Crystal record: CaRhO6Cl (P312)

CaRhO6Cl was built from BaRhO6I (P312; itself a constructed crystal) by replacing Ba by Ca, then replacing I by Cl.

How was it computed?
r2SCAN: meta-GGA DFT (our DFT code), gave the structure
HSE06: hybrid DFT (our DFT code), at the r2SCAN geometry
PBEsol: plane-wave DFT (our DFT code), relaxed for itself

Computing times, on virtual CPUs of a shared AMD EPYC server
Method | k-points | One run
r2SCAN (our DFT code) | 6×6×5 | 28 s on 1 CPU
PBEsol (our DFT code) | 6×6×5 | 17 s on 1 CPU
LAK (VASP) | 6×6×5 | not given
rMGGAC (VASP) | 6×6×5 | not given
RS-DDH (VASP) | 3×3×3 | not given
HSE06 (our DFT code) | 3×3×3 | 24 s on 1 CPU
PBEsol+DMFT (w2dynamics) | 10×10×8 | not given
One run is the wall time to compute the 9-atom cell from scratch, at fixed geometry with those k-points, plus any analysis of its bands, orbitals and charges, which differs between methods. One run of RS-DDH (VASP) leaves out the run for its permittivity. DMFT's k-points and times are for primitive cells, which can have fewer atoms, and one run covers its bands and all the iterations of its loop.

A machine-learned potential finds that this structure, once disturbed, distorts and gains at least 44 meV per atom.

Where are the atoms?
The crystal is trigonal (P312). Its primitive cell in fractional coordinates:
a, b, c = 4.919, 4.919, 4.977 Å; α, β, γ = 90°, 90°, 120°
O 0.3838 0.0341 0.7008
O 0.9659 0.3497 0.7008
O 0.6503 0.6162 0.7008
O 0.9659 0.6162 0.2992
O 0.6503 0.0341 0.2992
O 0.3838 0.3497 0.2992
Rh 0.3333 0.6667 0.5
Cl 0.6667 0.3333 0.5
Ca 0 0 0

What does the calculation predict?
Property | r2SCAN | HSE06 | PBEsol
Band gap (eV) | 1.27 | 2.46 | 0.75
Formation energy (eV/atom) | −0.745 | n/a | −0.791
Volume per atom (Å³) | 11.59 | n/a | 11.59
Mean static permittivity | 14.9 | n/a | n/a
Bulk modulus (GPa) | n/a | n/a | 107
Harmonic-mean hole mass (m_e) | 2.24 | n/a | 1.56

In r2SCAN the gap is indirect; the valence edge is mainly O p and Rh d; the conduction edge is mainly O p and Rh d. The machine-learned potential SevenNet-0 disagrees on the volume per atom, giving 12.73 Å³. Dynamical mean-field theory (PBEsol+DMFT in w2dynamics; U = 4.5 eV and J = 0.67 eV on Rh d; a static U of 4 eV on Cl p and 8 eV on O p) describes the paramagnet at 600 K. Such results depend on U and J, and a gap is typically 0.6 eV off. The paramagnet is an insulator, whose states are 67% Rh d just below the gap and 13% just above. It has a gap of about 2.2 eV and no large unscreened d moment.

What is known of its stability?
At 0 K, r2SCAN finds no imaginary vibration at the zone centre, though the machine-learned potential SevenNet-0 finds it unstable, with imaginary vibration at the zone centre (down to 204i cm⁻¹).